Relaxed structures from a DFT study of N on As's site in GaAlAs2 (P-4m2)

They can include metastable forms and reference structures, such as a clean host or a free molecule. Learned potentials proposed many of the starting structures, and made any amorphous part.

A periodic cell (Al12As23Ga12N), relaxed in r2SCAN:
48
Lattice="-4.0142 -8.0284 -5.6691 4.0142 -8.0284 5.6691 -8.0284 4.0142 5.6691" pbc="T T T"
Al -5.64 -6.018 -3.088
Al -2.366 -6.032 -3.096
Al -1.999 -10.066 -2.809
As -5.96 -7.964 -1.523
As -2.067 -7.983 -1.515
As -5.961 -4.078 -1.518
As -2.072 -4.068 -1.518
As -1.954 -12.082 -1.346
Ga -7.991 -7.995 -0.063
Ga -7.987 -4.032 -0.057
Ga -4.017 -8.046 -0.013
Ga -0.035 -8.045 -0.049
Ga -4.029 -4.022 -0.006
Ga 0.017 -15.777 0.227
Ga 0.015 -12.322 0.227
As 0.029 -10.091 1.441
As -3.992 -10.04 1.421
As -8.031 -6.025 1.404
As -4.042 -6.046 1.433
As -0.006 -6.022 1.405
As -8.148 -2.037 1.404
As -4.054 -2.015 1.42
As -0.017 -1.958 1.424
N 0.01 -14.051 1.481
Al -6.001 -10.033 2.837
Al -1.98 -10.033 2.849
Al -2.019 -6.021 2.826
Al -6.101 -2.02 2.816
Al -2.028 -2.006 2.84
Al -6.06 -6.06 2.872
As -6.031 -4.022 4.239
As -2.007 -4.017 4.243
As -6.022 -0.003 4.22
As -6.06 -11.992 4.312
As -6.061 -8.083 4.326
As -2.003 -8.018 4.252
As 2.059 -7.961 4.337
Ga -8.06 0.007 5.611
Ga -4.007 -8.04 5.684
Ga -0.008 -8.002 5.699
Ga -4.015 -4.009 5.673
Ga 0.001 -4.032 5.675
As -3.966 -6.012 7.104
As 0.121 -6.003 7.134
As -3.989 -1.978 7.062
Al -1.959 -5.986 8.545
Al -6.007 -1.992 8.499
Al -5.972 -5.979 8.555

A periodic cell (Al12As23Ga12N, charge +2), relaxed in r2SCAN:
48
Lattice="-4.0142 -8.0284 -5.6691 4.0142 -8.0284 5.6691 -8.0284 4.0142 5.6691" pbc="T T T"
As -4.058 -9.149 -3.838
N -4.037 -6.984 -3.808
Al -2.364 -6.353 -3.038
Al -5.677 -6.317 -2.958
Al -1.955 -9.868 -2.75
As -2.166 -4.155 -1.672
As -5.913 -4.165 -1.572
As -2.052 -11.982 -1.467
As -6.109 -8.015 -1.271
As -1.975 -7.973 -1.268
Ga -7.943 -4.05 -0.114
Ga -4.018 -4.041 -0.033
Ga -4.002 -12.055 0.054
Ga -4.039 -8.047 0.064
As -3.982 -10.048 1.44
As -8.07 -5.977 1.413
As -4.02 -6.012 1.426
As -8.185 -2.087 1.373
As -4.039 -2.026 1.386
As 0.047 -9.946 1.476
As -0.011 -5.948 1.468
Al -6.014 -10.02 2.782
Al -6.039 -5.979 2.797
Al -6.102 -2.033 2.754
Al -1.993 -10.082 2.858
Al -2.052 -6.033 2.857
Al -2.132 -1.922 2.954
As -5.986 -11.993 4.2
As -2.016 -8.061 4.249
As -5.975 -8.017 4.207
As 1.982 -7.982 4.24
As -6.017 -3.988 4.225
As -1.955 -4.01 4.234
As -6.021 0.006 4.187
Ga -8.134 -0.472 5.223
Ga -8.012 -7.535 5.356
Ga -8.015 -11.825 5.549
Ga -3.989 -4.001 5.618
Ga -4.008 -8.061 5.697
Ga -0.026 -8.019 5.683
Ga -7.961 -3.931 5.698
Ga -4.109 0.012 5.759
As -3.933 -6.011 7.041
As 0.18 -6.051 7.114
As -4.018 -2.025 7.079
Al -5.906 -6.007 8.482
Al -1.929 -5.991 8.459
Al -5.985 -1.971 8.484

A periodic cell (Al12As23Ga12N, charge -2), relaxed in r2SCAN:
48
Lattice="-4.0142 -8.0284 -5.6691 4.0142 -8.0284 5.6691 -8.0284 4.0142 5.6691" pbc="T T T"
Ga -4.102 -7.915 -5.318
N -4.2 -6.598 -3.911
Al -2.56 -5.887 -3.333
Al -5.75 -6.241 -2.99
Al -1.986 -10.069 -2.735
As -2.067 -7.888 -1.572
As -2.087 -4.058 -1.558
As -5.966 -4.135 -1.546
As -6.057 -8.087 -1.388
As -1.785 -12.056 -1.246
Ga -0.087 -7.949 -0.072
Ga -8.007 -4.03 -0.087
Ga -3.907 -12.087 0.004
Ga -3.986 -8.056 -0.031
Ga -4.01 -4.015 -0.045
Ga -0.083 -4.02 -0.047
As -3.987 -10.06 1.422
As 0.027 -9.897 1.407
As -8.048 -6.016 1.399
As -3.999 -6.015 1.394
As 0.026 -5.992 1.427
As -8.174 -2.036 1.378
As -4.057 -2.026 1.421
As -0.011 -2.066 1.479
Al -1.955 -10.066 2.818
Al -5.997 -10.023 2.849
Al -6.014 -5.989 2.784
Al -1.997 -6.038 2.824
Al -6.122 -1.995 2.79
Al 2 -9.954 2.88
Al 2.025 -5.969 2.928
Al -2.037 -2.063 2.872
As -1.983 -8.052 4.237
As -5.962 -7.974 4.163
As -6.044 -3.986 4.222
As -6.057 0.004 4.234
As -6.129 -11.988 4.345
As -1.981 -4.065 4.284
As 2.057 -7.982 4.37
Ga -3.999 -8.05 5.63
Ga -0.012 -8.014 5.701
Ga -4.026 -4.024 5.676
Ga -4.042 -0.029 5.691
Ga -7.5 -8.174 6.157
As -4.011 -6.029 7.1
As -4.023 -2.031 7.123
As 0.069 -6.037 7.163
Al -2.007 -5.966 8.553

A periodic cell (Al12As23Ga12N, charge -1, atomic moments summing to 0.5 μB), relaxed in r2SCAN:
48
Lattice="-4.0142 -8.0284 -5.6691 4.0142 -8.0284 5.6691 -8.0284 4.0142 5.6691" pbc="T T T"
Ga -4.003 -7.753 -5.366
Al -5.647 -6.013 -3.075
Al -2.379 -6.033 -3.086
Al -2.016 -10.076 -2.813
As -5.971 -7.971 -1.516
As -2.057 -7.987 -1.51
As -5.973 -4.073 -1.507
As -2.063 -4.066 -1.514
As -1.935 -12.073 -1.342
Ga -7.999 -7.999 -0.065
Ga -8.007 -4.023 -0.065
Ga -4.013 -8.044 -0.016
Ga -0.045 -8.028 -0.023
Ga -4.022 -4.016 -0.011
Ga -0.045 -4.018 -0.039
Ga 0.004 -12.317 0.313
As 0.021 -10.057 1.427
As -4.006 -10.04 1.424
As -8.042 -6.022 1.399
As -4.046 -6.041 1.434
As -0.011 -6.018 1.408
As -8.159 -2.031 1.404
As -4.051 -2.009 1.42
As -0.008 -1.989 1.405
N 0.001 -14.049 1.515
Al -6.018 -10.034 2.847
Al -1.979 -10.031 2.841
Al -2.02 -6.024 2.83
Al 2.008 -6.006 2.843
Al -6.105 -2.015 2.808
Al -2.009 -2.011 2.83
Al 2.03 -9.986 2.88
Al -6.067 -6.066 2.869
As -6.048 -4.021 4.233
As -6.036 -0.002 4.219
As -6.086 -12.001 4.309
As -6.097 -8.073 4.323
As -2.007 -8.023 4.26
As 2.078 -7.971 4.332
As -2.01 -4.016 4.251
Ga -4.034 -8.042 5.668
Ga 0.013 -8 5.686
Ga -4.028 -4.011 5.67
Ga 0.016 -4.034 5.672
As -3.987 -6.016 7.098
As 0.112 -6.008 7.138
As -4.006 -1.982 7.062
Al -1.971 -5.979 8.538

A periodic cell (Al24As47Ga24N), relaxed in r2SCAN:
96
Lattice="8.0284 0 -11.3381 4.0142 12.0426 -5.6691 8.0284 4.0142 11.3381" pbc="T T T"
Al 10.037 10.041 -14.155
Al 10.022 5.986 -14.135
As 10.091 12.108 -12.84
As 13.999 12.12 -12.836
As 10.039 8.02 -12.747
Ga 12.043 12.036 -11.355
Ga 8.023 7.981 -11.324
Ga 12.05 8.021 -11.325
Ga 8.031 0.281 -11.121
Ga 8.029 3.727 -11.124
N 8.03 2.006 -9.857
As 8.033 5.928 -9.902
As 12.057 6.01 -9.911
As 8.027 10.044 -9.921
As 12.04 10.039 -9.919
As 16.068 14.07 -9.89
Al 9.665 2.006 -8.754
Al 6.397 2.007 -8.75
Al 6.034 6.023 -8.486
Al 10.041 6.01 -8.493
Al 10.034 10.035 -8.504
Al 14.049 10.041 -8.506
Al 6.004 10.074 -8.471
As 9.984 3.945 -7.18
As 6.082 3.953 -7.176
As 6.026 8.044 -7.079
As 10.039 8.026 -7.09
As 14.061 8.031 -7.092
As 10.041 12.036 -7.076
As 14.052 12.041 -7.08
As 5.974 12.094 -7.014
Ga 4.05 0.025 -5.717
Ga 4.055 4 -5.721
Ga 8.034 4.016 -5.691
Ga 12.007 3.973 -5.723
Ga 8.037 8.031 -5.657
Ga 12.05 8.022 -5.666
Ga 4.01 8.08 -5.655
Ga 16.056 12.046 -5.651
Ga 8.026 12.06 -5.663
Ga 12.052 12.025 -5.642
As 4.032 2.01 -4.252
As 8.036 2.006 -4.255
As 4.013 6.017 -4.251
As 8.026 6.012 -4.25
As 12.024 5.989 -4.279
As 8.025 10.042 -4.242
As 12.072 10.008 -4.208
As 16.065 10.025 -4.236
As 4.015 10.128 -4.228
As 11.992 14.045 -4.234
As 16.048 14.055 -4.234
Al 2.02 2.005 -2.829
Al 6.041 2.004 -2.828
Al 10.033 2.01 -2.825
Al 6.019 6.022 -2.833
Al 10.034 6.018 -2.838
Al 14.032 6.012 -2.842
Al 10.037 10.028 -2.831
Al 14.09 9.996 -2.778
Al 6.02 10.052 -2.813
Al 14.026 14.042 -2.835
As 6.023 4.015 -1.415
As 10.041 4.018 -1.413
As 6.024 8.031 -1.417
As 10.046 8.023 -1.416
As 10.022 12.044 -1.427
As 14.043 12.034 -1.409
As 1.959 3.962 -1.347
As 14.103 4.074 -1.342
As 14.101 7.963 -1.347
Ga 4.012 3.995 0.003
Ga 8.033 4.013 0.009
Ga 12.049 4.03 0.01
Ga 8.037 8.03 0.004
Ga 12.052 8.012 0.009
Ga 12.028 12.047 0.011
Ga 7.995 12.095 -0.037
As 3.875 2.008 1.437
As 8.089 6.023 1.431
As 12.189 6.022 1.44
As 12.052 10.037 1.425
As 8.009 10.068 1.392
As 12.045 14.066 1.427
Al 5.936 2.005 2.829
Al 6.053 6.027 2.826
Al 10.129 6.03 2.831
Al 10.029 10.061 2.813
Al 10.066 14.092 2.879
As 6.015 4.015 4.232
As 10.043 4.017 4.236
As 10.048 8.047 4.23
As 10.033 12.058 4.254
Ga 8.027 4.023 5.659
Ga 8.042 8.021 5.669
As 8.03 6.018 7.098

A periodic cell (Al24As47Ga24N, charge -2), relaxed in r2SCAN:
96
Lattice="8.0284 0 -11.3381 4.0142 12.0426 -5.6691 8.0284 4.0142 11.3381" pbc="T T T"
Al 10.024 10.016 -14.13
As 13.99 12.215 -12.901
As 10.015 8.013 -12.738
As 10.002 12.015 -12.721
Ga 12.07 12.028 -11.39
Ga 12.036 8.02 -11.318
Ga 7.916 0.125 -11.006
Ga 8.502 3.871 -10.875
As 12.026 6.005 -9.911
As 8.032 6.138 -9.908
As 12.036 10.044 -9.911
As 16.049 14.061 -9.909
As 7.988 10.103 -9.845
N 7.819 1.407 -9.584
Al 9.433 2.171 -9.022
Al 6.282 1.793 -8.669
Al 6.053 6.024 -8.503
Al 10.003 6.055 -8.471
Al 14.039 10.033 -8.493
Al 10.032 10.059 -8.481
Al 5.971 10.108 -8.417
As 6.077 3.91 -7.216
As 9.956 3.951 -7.202
As 6.021 8.042 -7.085
As 14.061 8.027 -7.07
As 10.059 8.059 -7.054
As 14.029 12.049 -7.079
As 10.027 12.058 -7.058
As 5.901 12.115 -6.957
Ga 4.079 3.981 -5.731
Ga 8.024 4.023 -5.711
Ga 11.957 3.999 -5.717
Ga 4.022 8.04 -5.67
Ga 8.03 8.056 -5.652
Ga 16.035 12.047 -5.651
Ga 7.992 12.081 -5.651
Ga 4.008 0.02 -5.633
Ga 12.056 8.041 -5.622
Ga 12.038 12.034 -5.621
As 8.022 2.004 -4.273
As 4.056 6.014 -4.302
As 8.037 6.026 -4.256
As 4.013 2.022 -4.229
As 12.057 6.007 -4.234
As 4 9.991 -4.202
As 12.094 10.027 -4.167
As 16.054 10.04 -4.23
As 8.017 10.055 -4.219
As 11.975 14.063 -4.222
As 16.033 14.055 -4.226
Al 2.046 6.035 -2.876
Al 2.007 2.03 -2.795
Al 6.039 2.015 -2.831
Al 10.015 2.011 -2.844
Al 6.032 6.043 -2.842
Al 10.041 6.032 -2.831
Al 10.037 10.038 -2.812
Al 6.003 10.089 -2.78
Al 14.008 14.053 -2.824
Al 14.054 6.072 -2.743
Al 14.11 9.953 -2.704
As 2.049 4.073 -1.482
As 6.046 4.035 -1.426
As 10.028 4.014 -1.418
As 6.027 8.043 -1.405
As 10.077 8.027 -1.394
As 10 12.061 -1.413
As 14.034 12.053 -1.405
As 14.078 4.043 -1.342
As 14.28 7.986 -1.216
Ga 7.924 12.083 -0.069
Ga 4.019 3.993 -0.039
Ga 8.028 4.022 0.009
Ga 12.03 4.027 0.008
Ga 8.046 8.031 0.014
Ga 12.146 8.003 0
Ga 12.018 12.048 0.017
Ga 16.026 12.12 0.04
As 3.829 2.028 1.435
As 8.052 6.025 1.448
As 12.049 10.03 1.432
As 8.001 10.069 1.402
As 12.025 14.061 1.448
As 12.13 6.005 1.456
Al 5.889 2.015 2.818
Al 6.01 6.022 2.837
Al 10.091 6.021 2.842
Al 10.022 10.053 2.816
Al 10.027 14.084 2.878
As 10.046 8.04 4.242
As 5.989 4.014 4.255
As 10.027 4.019 4.267
As 10.021 12.047 4.258
Ga 8.005 4.022 5.682
Ga 8.048 8.021 5.695
As 8.016 6.018 7.125

A periodic cell (Al24As47Ga24N, charge -1, atomic moments summing to 0.5 μB), relaxed in r2SCAN:
96
Lattice="8.0284 0 -11.3381 4.0142 12.0426 -5.6691 8.0284 4.0142 11.3381" pbc="T T T"
Al 10.045 10.035 -14.155
Al 10.027 5.982 -14.132
As 10.079 12.1 -12.832
As 14.007 12.114 -12.824
As 10.033 8.018 -12.745
Ga 12.04 12.035 -11.356
Ga 8.024 7.993 -11.309
Ga 12.044 8.019 -11.325
Ga 8.03 0.284 -11.081
Ga 8.033 3.697 -11.085
As 8.033 5.948 -9.919
As 12.047 6.008 -9.908
As 12.038 10.037 -9.914
As 8.023 10.051 -9.91
As 16.07 14.067 -9.894
N 8.03 1.985 -9.819
Al 6.41 1.997 -8.726
Al 9.649 1.997 -8.73
Al 6.046 6.022 -8.492
Al 10.024 6.011 -8.493
Al 10.027 10.038 -8.498
Al 14.049 10.035 -8.502
Al 6.007 10.078 -8.464
As 9.991 3.946 -7.172
As 6.071 3.954 -7.169
As 6.021 8.042 -7.082
As 10.038 8.028 -7.085
As 14.06 8.028 -7.084
As 10.033 12.041 -7.074
As 14.05 12.04 -7.08
As 5.961 12.086 -7.013
Ga 4.055 0.017 -5.702
Ga 4.059 3.996 -5.709
Ga 8.031 4.02 -5.696
Ga 12.002 3.982 -5.717
Ga 8.03 8.031 -5.656
Ga 12.046 8.022 -5.657
Ga 16.06 12.046 -5.651
Ga 8.012 12.064 -5.664
Ga 4.015 8.065 -5.644
Ga 12.044 12.033 -5.647
As 8.036 2.009 -4.254
As 12.029 5.995 -4.265
As 4.026 2.007 -4.249
As 4.007 6.009 -4.245
As 8.02 6.012 -4.242
As 8.023 10.043 -4.239
As 12.067 10.018 -4.215
As 16.065 10.026 -4.234
As 4.014 10.106 -4.239
As 11.992 14.046 -4.229
As 16.051 14.056 -4.231
Al 2.02 2.007 -2.817
Al 6.034 2.003 -2.832
Al 10.037 2.009 -2.829
Al 6.009 6.02 -2.829
Al 10.033 6.021 -2.834
Al 14.031 6.016 -2.825
Al 10.037 10.028 -2.83
Al 14.081 9.995 -2.781
Al 6.009 10.051 -2.816
Al 14.027 14.043 -2.831
As 1.954 3.975 -1.354
As 6.022 4.01 -1.413
As 10.041 4.017 -1.411
As 6.023 8.032 -1.414
As 10.045 8.024 -1.408
As 14.108 7.979 -1.355
As 10.021 12.044 -1.423
As 14.047 12.036 -1.409
As 14.113 4.061 -1.343
Ga 4 3.991 -0.001
Ga 8.031 4.01 0.012
Ga 12.061 4.031 0.006
Ga 8.032 8.023 0.01
Ga 12.067 8.008 0.005
Ga 12.033 12.046 0.01
Ga 7.993 12.082 -0.027
As 3.867 2.007 1.45
As 8.087 6.019 1.44
As 12.196 6.018 1.447
As 12.054 10.035 1.426
As 8.016 10.056 1.405
As 12.045 14.063 1.431
Al 5.93 2.006 2.831
Al 6.045 6.027 2.826
Al 10.135 6.026 2.831
Al 10.034 10.056 2.821
Al 10.061 14.094 2.88
As 6.012 4.018 4.235
As 10.047 4.017 4.242
As 10.053 8.041 4.234
As 10.037 12.057 4.255
Ga 8.027 4.022 5.662
Ga 8.047 8.019 5.674
As 8.028 6.016 7.104

A periodic cell (Al12As23Ga12N), relaxed in HSE06:
48
Lattice="-4.0142 -8.0284 -5.6691 4.0142 -8.0284 5.6691 -8.0284 4.0142 5.6691" pbc="T T T"
Al -5.635 -6.018 -3.086
Al -2.365 -6.033 -3.098
Al -2.002 -10.069 -2.801
As -5.966 -7.963 -1.525
As -2.07 -7.98 -1.519
As -5.962 -4.082 -1.511
As -2.066 -4.081 -1.515
As -1.947 -12.086 -1.341
Ga -7.994 -7.996 -0.062
Ga -7.992 -4.036 -0.057
Ga -4.021 -8.049 -0.017
Ga -4.024 -4.014 -0.003
Ga 0.009 -15.781 0.227
Ga 0.013 -12.318 0.233
As 0.039 -10.082 1.428
As -3.992 -10.042 1.426
As -8.038 -6.027 1.408
As -4.041 -6.045 1.43
As -0.008 -6.022 1.402
As -8.149 -2.037 1.4
As -4.059 -2.005 1.425
As -0.006 -1.958 1.42
N 0.012 -14.053 1.476
Al -6.002 -10.033 2.843
Al -1.97 -10.042 2.843
Al -2.018 -6.022 2.829
Al -6.106 -2.02 2.821
Al -2.021 -2.002 2.833
Al 2.049 -10.002 2.894
Al -6.059 -6.065 2.869
As -2.002 -8.028 4.25
As -6.027 -4.029 4.237
As -2.005 -4.012 4.242
As -6.024 0.004 4.217
As -6.068 -11.993 4.318
As -6.07 -8.081 4.331
As 2.061 -7.96 4.328
Ga -8.066 -4.025 5.611
Ga -8.059 0.008 5.611
Ga -4.01 -8.038 5.683
Ga -0.003 -7.996 5.694
Ga -4.011 -4.008 5.676
Ga 0.005 -4.032 5.677
As -3.976 -6.014 7.11
As 0.129 -6.003 7.139
As -3.988 -1.976 7.066
Al -1.958 -5.979 8.54
Al -6.01 -1.989 8.497

A periodic cell (Al12As23Ga12N, charge -1, net moment 1 μB), relaxed in HSE06:
48
Lattice="-4.0142 -8.0284 -5.6691 4.0142 -8.0284 5.6691 -8.0284 4.0142 5.6691" pbc="T T T"
Ga -4.003 -7.753 -5.366
Al -5.647 -6.013 -3.075
Al -2.379 -6.033 -3.086
Al -2.016 -10.076 -2.813
As -5.971 -7.971 -1.516
As -2.057 -7.987 -1.51
As -5.973 -4.073 -1.507
As -2.063 -4.066 -1.514
As -1.935 -12.073 -1.342
Ga -7.999 -7.999 -0.065
Ga -8.007 -4.023 -0.065
Ga -4.013 -8.044 -0.016
Ga -0.045 -8.028 -0.023
Ga -4.022 -4.016 -0.011
Ga -0.045 -4.018 -0.039
Ga 0.004 -12.317 0.313
As 0.021 -10.057 1.427
As -4.006 -10.04 1.424
As -8.042 -6.022 1.399
As -4.046 -6.041 1.434
As -0.011 -6.018 1.408
As -8.159 -2.031 1.404
As -4.051 -2.009 1.42
As -0.008 -1.989 1.405
N 0.001 -14.049 1.515
Al -6.018 -10.034 2.847
Al -1.979 -10.031 2.841
Al -2.02 -6.024 2.83
Al 2.008 -6.006 2.843
Al -6.105 -2.015 2.808
Al -2.009 -2.011 2.83
Al 2.03 -9.986 2.88
Al -6.067 -6.066 2.869
As -6.048 -4.021 4.233
As -6.036 -0.002 4.219
As -6.086 -12.001 4.309
As -6.097 -8.073 4.323
As -2.007 -8.023 4.26
As 2.078 -7.971 4.332
As -2.01 -4.016 4.251
Ga -4.034 -8.042 5.668
Ga 0.013 -8 5.686
Ga -4.028 -4.011 5.67
Ga 0.016 -4.034 5.672
As -3.987 -6.016 7.098
As 0.112 -6.008 7.138
As -4.006 -1.982 7.062
Al -1.971 -5.979 8.538

A periodic cell (Al12As23Ga12N, charge -2), relaxed in HSE06:
48
Lattice="-4.0142 -8.0284 -5.6691 4.0142 -8.0284 5.6691 -8.0284 4.0142 5.6691" pbc="T T T"
Ga -4.111 -7.917 -5.312
N -4.205 -6.613 -3.913
Al -2.575 -5.883 -3.349
Al -5.749 -6.25 -2.992
Al -1.996 -10.076 -2.718
As -2.066 -7.885 -1.583
As -2.082 -4.075 -1.564
As -5.965 -4.143 -1.547
As -6.058 -8.091 -1.382
As -1.757 -12.051 -1.234
Ga -0.096 -7.944 -0.082
Ga -8.005 -4.03 -0.085
Ga -4.005 -4.004 -0.051
Ga -3.894 -12.08 -0.011
Ga -3.978 -8.066 -0.037
Ga -0.084 -4.027 -0.05
As -3.989 -10.067 1.426
As 0.03 -9.884 1.402
As -8.062 -6.009 1.411
As -3.994 -6.014 1.377
As 0.026 -5.996 1.428
As -8.181 -2.041 1.381
As -4.061 -2.022 1.428
As -0.004 -2.073 1.475
Al -1.952 -10.073 2.818
Al -6.01 -5.986 2.773
Al -2 -6.04 2.823
Al -6.128 -1.998 2.793
Al -6.001 -10.028 2.854
Al 1.997 -9.962 2.887
Al 2.021 -5.954 2.937
Al -2.032 -2.063 2.87
As -1.979 -8.056 4.238
As -5.962 -7.968 4.158
As -6.044 -3.992 4.224
As -6.057 0.008 4.231
As -1.98 -4.066 4.286
As -6.133 -11.987 4.357
As 2.056 -7.979 4.363
Ga -4 -8.055 5.633
Ga -0.006 -8.009 5.705
Ga -4.027 -4.027 5.679
Ga -4.048 -0.019 5.697
Ga -7.489 -8.155 6.157
As -4.012 -6.034 7.107
As -4.029 -2.027 7.125
As 0.072 -6.022 7.158
Al -2.003 -5.959 8.554

A periodic cell (Al12As23Ga12N, charge +2), relaxed in HSE06:
48
Lattice="-4.0142 -8.0284 -5.6691 4.0142 -8.0284 5.6691 -8.0284 4.0142 5.6691" pbc="T T T"
As -4.055 -9.136 -3.824
N -4.032 -6.98 -3.818
Al -2.36 -6.357 -3.042
Al -5.674 -6.32 -2.97
Al -1.949 -9.861 -2.741
As -2.176 -4.165 -1.673
As -5.913 -4.182 -1.58
As -2.065 -11.984 -1.476
As -6.109 -8.003 -1.273
As -1.971 -7.962 -1.261
Ga -7.931 -4.045 -0.114
Ga -4.026 -4.033 -0.033
Ga -4.004 -12.051 0.06
Ga -4.041 -8.06 0.064
As -8.072 -5.966 1.414
As -4.028 -6.015 1.41
As -8.184 -2.087 1.372
As -4.043 -2.023 1.395
As -3.985 -10.052 1.46
As 0.054 -9.953 1.483
As -0.018 -5.945 1.472
Al -6.021 -10.027 2.793
Al -6.039 -5.979 2.794
Al -6.105 -2.037 2.755
Al -1.988 -10.09 2.866
Al -2.065 -6.035 2.853
Al -2.137 -1.916 2.962
As -5.983 -11.996 4.219
As -2.007 -8.062 4.246
As -5.971 -8.015 4.203
As 1.971 -7.979 4.231
As -6.011 -3.993 4.227
As -1.946 -4.011 4.226
As -6.018 0.009 4.177
Ga -8.134 -0.488 5.205
Ga -8.017 -7.526 5.342
Ga -8.024 -11.822 5.546
Ga -3.981 -4.009 5.617
Ga -4.003 -8.063 5.694
Ga -0.025 -8.016 5.692
Ga -7.953 -3.934 5.707
Ga -4.11 0.022 5.757
As -3.935 -6.017 7.042
As 0.174 -6.043 7.123
As -4.01 -2.025 7.067
Al -5.901 -6.014 8.491
Al -1.933 -5.982 8.462
Al -5.979 -1.972 8.475

A periodic cell (Al12As23Ga12N), relaxed in DD-RSH-CAM:
48
Lattice="-4.0142 -8.0284 -5.6691 4.0142 -8.0284 5.6691 -8.0284 4.0142 5.6691" pbc="T T T"
Al -5.628 -6.018 -3.089
Al -2.373 -6.033 -3.1
Al -2.003 -10.071 -2.804
As -5.962 -7.96 -1.533
As -2.07 -7.98 -1.528
As -5.96 -4.084 -1.523
As -2.07 -4.078 -1.526
As -1.945 -12.084 -1.345
Ga -7.992 -7.995 -0.065
Ga -0.039 -8.042 -0.056
Ga -7.989 -4.036 -0.06
Ga -4.019 -8.048 -0.016
Ga -4.025 -4.018 -0.002
Ga 0.012 -15.774 0.235
Ga 0.014 -12.326 0.239
As 0.037 -10.088 1.435
As -3.992 -10.041 1.433
As -8.037 -6.026 1.412
As -4.045 -6.046 1.44
As -0.005 -6.021 1.407
As -8.156 -2.04 1.407
As -4.058 -2.008 1.428
As -0.013 -1.955 1.424
N 0.012 -14.053 1.48
Al -6.003 -10.033 2.844
Al -1.972 -10.039 2.846
Al -2.018 -6.022 2.826
Al -6.108 -2.019 2.815
Al -2.025 -2.003 2.837
Al -6.063 -6.065 2.874
As -2.001 -8.024 4.245
As -6.03 -4.024 4.231
As -2.006 -4.016 4.237
As -6.024 0 4.212
As -6.069 -11.993 4.314
As -6.072 -8.083 4.329
As 2.064 -7.962 4.329
Ga -8.063 0.011 5.608
Ga -4.01 -8.039 5.684
Ga -0.004 -7.995 5.696
Ga -4.014 -4.008 5.675
Ga 0.004 -4.031 5.677
As -3.968 -6.013 7.113
As 0.133 -6.001 7.147
As -3.987 -1.974 7.068
Al -1.954 -5.981 8.544
Al -6.007 -1.991 8.499
Al -5.974 -5.983 8.558

A periodic cell (Al12As23Ga12N, charge -1, net moment 1 μB), relaxed in DD-RSH-CAM:
48
Lattice="-4.0142 -8.0284 -5.6691 4.0142 -8.0284 5.6691 -8.0284 4.0142 5.6691" pbc="T T T"
Ga -4.001 -7.746 -5.366
Al -5.636 -6.01 -3.085
Al -2.384 -6.03 -3.097
Al -2.024 -10.071 -2.801
As -5.971 -7.96 -1.523
As -2.067 -7.97 -1.519
As -5.98 -4.083 -1.513
As -2.056 -4.086 -1.513
As -1.93 -12.073 -1.344
Ga -8 -8 -0.068
Ga -8.007 -4.028 -0.058
Ga -4.019 -8.057 -0.013
Ga -0.047 -8.028 -0.039
Ga -4.025 -4.003 -0.012
Ga -0.04 -4.021 -0.037
Ga 0.002 -12.316 0.308
As 0.032 -10.057 1.414
As -4.006 -10.049 1.448
As -8.055 -6.029 1.41
As -4.048 -6.037 1.425
As -0.013 -6.027 1.416
As -8.159 -2.028 1.41
As -4.051 -2.002 1.438
As 0.001 -1.983 1.4
N 0.003 -14.042 1.509
Al -1.963 -10.04 2.839
Al -2.027 -6.026 2.829
Al 2.01 -6.006 2.847
Al -6.109 -2.014 2.812
Al -1.999 -2.002 2.828
Al -6.021 -10.04 2.862
Al 2.018 -9.996 2.895
Al -6.068 -6.067 2.862
As -2.004 -8.03 4.25
As -6.037 -4.025 4.226
As -2.012 -4.012 4.239
As -6.039 0.01 4.207
As -6.089 -12.014 4.314
As -6.103 -8.065 4.32
As 2.082 -7.973 4.329
Ga -4.033 -8.039 5.668
Ga 0.013 -7.997 5.686
Ga -4.023 -4.014 5.677
Ga 0.014 -4.032 5.671
As -4.004 -6.022 7.115
As 0.123 -6.003 7.144
As -4.003 -1.979 7.071
Al -1.968 -5.972 8.525

A periodic cell (Al12As23Ga12N, charge -2), relaxed in DD-RSH-CAM:
48
Lattice="-4.0142 -8.0284 -5.6691 4.0142 -8.0284 5.6691 -8.0284 4.0142 5.6691" pbc="T T T"
Ga -4.11 -7.905 -5.307
N -4.204 -6.598 -3.914
Al -2.579 -5.885 -3.349
Al -5.743 -6.246 -2.996
Al -1.994 -10.074 -2.717
As -2.068 -7.88 -1.593
As -5.964 -4.146 -1.555
As -2.079 -4.08 -1.572
As -6.057 -8.088 -1.389
As -1.75 -12.05 -1.235
Ga -0.097 -7.944 -0.085
Ga -8.003 -4.03 -0.087
Ga -4.003 -4.003 -0.051
Ga -3.892 -12.081 -0.009
Ga -3.978 -8.066 -0.037
Ga -0.085 -4.026 -0.049
As -3.989 -10.067 1.432
As 0.028 -9.891 1.401
As -8.062 -6.008 1.415
As -3.993 -6.014 1.383
As 0.029 -5.997 1.436
As -8.185 -2.044 1.391
As -4.06 -2.023 1.435
As -0.001 -2.067 1.48
Al -1.953 -10.075 2.819
Al -6.011 -5.987 2.772
Al -2 -6.042 2.824
Al -6.129 -1.998 2.791
Al -6.003 -10.028 2.855
Al 1.996 -9.965 2.886
Al 2.024 -5.955 2.939
Al -2.03 -2.062 2.87
As -1.982 -8.058 4.234
As -5.97 -7.969 4.154
As -6.043 -3.993 4.218
As -6.057 0.007 4.226
As -1.977 -4.066 4.281
As -6.137 -11.985 4.355
As 2.058 -7.98 4.359
Ga -4.005 -8.058 5.636
Ga -0.008 -8.009 5.706
Ga -4.026 -4.029 5.679
Ga -4.047 -0.019 5.696
Ga -7.505 -8.167 6.148
As -4.011 -6.035 7.113
As -4.029 -2.029 7.129
As 0.074 -6.021 7.168
Al -2.002 -5.957 8.557
